Relaxed surfaces of ZrMgSb (Pnma)

Miller indices refer to the conventional cell with roughly a = 7.5 Å, b = 4.1 Å, c = 9.2 Å. A slab's termination, or an adsorbate's site, needn't be the most stable one. Unless it was free, the lattice is the bulk crystal's, which may come from another functional.

A (101) slab (8 Mg, 8 Sb and 8 Zr atoms, net moment 6.4 μB), relaxed in r2SCAN with the first 10 atoms held:
24
Lattice="4.0836 0 0 0 11.8879 0 0 0 25.4376" pbc="T T F"
Sb 3.063 9.108 10.846
Zr 1.021 6.997 10.937
Mg 3.063 4.603 11.12
Mg 1.021 11.195 11.89
Sb 3.063 1.693 12.082
Sb 1.021 5.273 13.355
Mg 3.063 7.659 13.548
Mg 1.021 2.363 14.318
Zr 3.063 11.857 14.5
Sb 1.021 9.746 14.592
Sb 1.021 0.552 7.477
Mg 3.063 2.686 7.894
Mg 1.021 9.437 8.471
Sb 1.021 4.818 8.684
Zr 3.063 6.969 8.689
Zr 3.063 11.817 9.52
Zr 1.021 2.165 10.099
Zr 3.063 4.801 15.339
Zr 1.021 7.037 15.918
Zr 1.021 11.885 16.749
Sb 3.063 2.149 16.753
Mg 3.063 9.416 16.967
Mg 1.021 4.28 17.544
Sb 3.063 6.414 17.96

A (302) slab (20 Mg, 20 Sb and 20 Zr atoms, net moment 15.1 μB), relaxed in r2SCAN with the first 30 atoms held:
60
Lattice="4.0836 0 0 0 31.2945 0 0 0 28.8224" pbc="T T F"
Sb 1.021 25.225 11.949
Zr 1.021 7.754 12.12
Zr 3.063 19.801 12.081
Sb 3.063 2.33 12.252
Mg 1.021 22.186 12.349
Sb 3.063 9.845 12.425
Zr 1.021 14.839 12.534
Mg 3.063 27.533 12.584
Mg 1.021 11.7 13.841
Zr 3.063 24.394 13.891
Sb 1.021 29.388 14
Mg 3.063 17.047 14.076
Sb 1.021 5.609 14.173
Zr 3.063 0.184 14.305
Zr 1.021 19.432 14.344
Sb 3.063 14.008 14.477
Mg 1.021 2.569 14.574
Sb 3.063 21.523 14.649
Mg 3.063 7.917 14.808
Zr 1.021 26.517 14.758
Zr 3.063 4.778 16.116
Mg 1.021 23.378 16.066
Sb 1.021 9.772 16.224
Mg 3.063 28.725 16.3
Sb 1.021 17.287 16.397
Zr 3.063 11.862 16.53
Zr 1.021 31.11 16.568
Sb 3.063 25.686 16.701
Mg 1.021 14.247 16.798
Sb 3.063 1.906 16.874
Sb 1.021 2.284 7.555
Mg 3.063 4.236 8.332
Zr 3.063 1.286 9.377
Sb 1.021 6.143 9.466
Sb 1.021 13.735 9.68
Zr 3.063 8.218 9.893
Mg 1.021 10.645 10.119
Zr 1.021 3.306 10.45
Mg 3.063 15.751 10.476
Mg 1.021 0.096 11.606
Zr 3.063 12.75 11.593
Sb 1.021 17.697 11.706
Mg 3.063 5.433 11.776
Zr 1.021 6.866 17.064
Mg 3.063 19.513 17.078
Mg 1.021 3.844 18.16
Zr 3.063 16.357 18.229
Mg 3.063 8.985 18.522
Sb 1.021 21.211 18.45
Zr 3.063 23.287 18.542
Zr 1.021 11.427 18.75
Mg 1.021 25.61 18.892
Sb 3.063 5.863 18.966
Sb 3.063 13.508 19.174
Zr 1.021 18.372 19.311
Mg 1.021 15.384 20.31
Mg 3.063 20.594 20.735
Zr 1.021 23.143 20.827
Sb 3.063 25.205 20.954
Sb 3.063 17.391 21.165

A (210) slab (16 Mg, 16 Sb and 16 Zr atoms, net moment 12.2 μB), relaxed in r2SCAN:
48
Lattice="9.1001 0 0 0 11.1899 0 0 0 24.3715" pbc="T T F"
Sb 5.603 0.343 7.395
Sb 8.047 5.938 7.395
Mg 7.118 2.902 7.763
Mg 6.532 8.497 7.763
Zr 5.228 5.385 8.11
Zr 8.422 10.98 8.11
Zr 3.94 2.645 8.181
Zr 0.61 8.24 8.181
Sb 0.979 2.17 8.321
Sb 3.571 7.764 8.321
Mg 1.766 5.022 8.436
Mg 2.784 10.617 8.436
Mg 6.348 0.448 10.338
Mg 7.302 6.043 10.338
Sb 5.56 3.377 10.414
Sb 8.091 8.972 10.414
Zr 0.702 0.134 10.722
Zr 3.848 5.729 10.722
Zr 8.441 2.876 10.816
Zr 5.209 8.471 10.816
Mg 2.614 2.588 11.101
Mg 1.936 8.183 11.101
Sb 0.995 5.224 11.343
Sb 3.555 10.818 11.343
Sb 8.105 0.738 13.029
Sb 5.545 6.333 13.029
Mg 6.486 3.373 13.27
Mg 7.164 8.968 13.27
Zr 5.252 0.232 13.65
Zr 0.659 3.085 13.555
Zr 8.398 5.827 13.65
Zr 3.891 8.68 13.555
Sb 3.54 2.584 13.957
Mg 2.752 5.513 14.033
Sb 1.01 8.179 13.957
Mg 1.798 11.108 14.033
Mg 7.334 0.939 15.936
Mg 6.316 6.534 15.936
Sb 8.121 3.792 16.051
Sb 5.53 9.387 16.051
Zr 5.16 3.316 16.191
Zr 8.49 8.911 16.191
Zr 3.872 0.576 16.262
Zr 0.678 6.171 16.262
Mg 1.982 3.059 16.608
Mg 2.568 8.654 16.608
Sb 1.053 0.023 16.976
Sb 3.497 5.618 16.976

A (201) slab (12 Mg, 12 Sb and 12 Zr atoms, net moment 9 μB), relaxed in r2SCAN with the first 15 atoms held:
36
Lattice="4.0836 0 0 0 19.7423 0 0 0 27.8441" pbc="T T F"
Mg 3.063 16.326 11.917
Mg 3.063 5.739 12.218
Sb 3.063 2.674 12.274
Zr 1.021 8.079 12.753
Zr 3.063 13.06 12.863
Sb 3.063 10.122 13.292
Sb 1.021 18.01 13.533
Zr 1.021 15.072 13.963
Zr 3.063 0.311 14.072
Mg 1.021 2.65 14.608
Sb 1.021 5.715 14.552
Mg 1.021 11.805 14.909
Mg 3.063 7.937 15.443
Mg 3.063 17.092 15.744
Sb 3.063 14.027 15.8
Sb 1.021 3.115 7.577
Mg 3.063 4.965 8.569
Zr 3.063 1.917 9.288
Sb 1.021 6.719 9.96
Zr 1.021 3.798 10.561
Zr 3.063 8.744 10.597
Sb 1.021 14.264 11.049
Mg 1.021 11.152 11.142
Mg 1.021 0.497 11.373
Zr 1.021 19.427 16.239
Zr 3.063 4.637 16.29
Sb 3.063 1.708 16.888
Sb 1.021 9.448 17.041
Zr 3.063 11.492 17.395
Zr 1.021 6.534 17.55
Mg 1.021 13.769 17.987
Mg 1.021 3.455 18.258
Mg 3.063 8.578 19.25
Sb 3.063 5.368 19.305
Zr 1.021 11.103 19.634
Sb 3.063 13.149 19.989
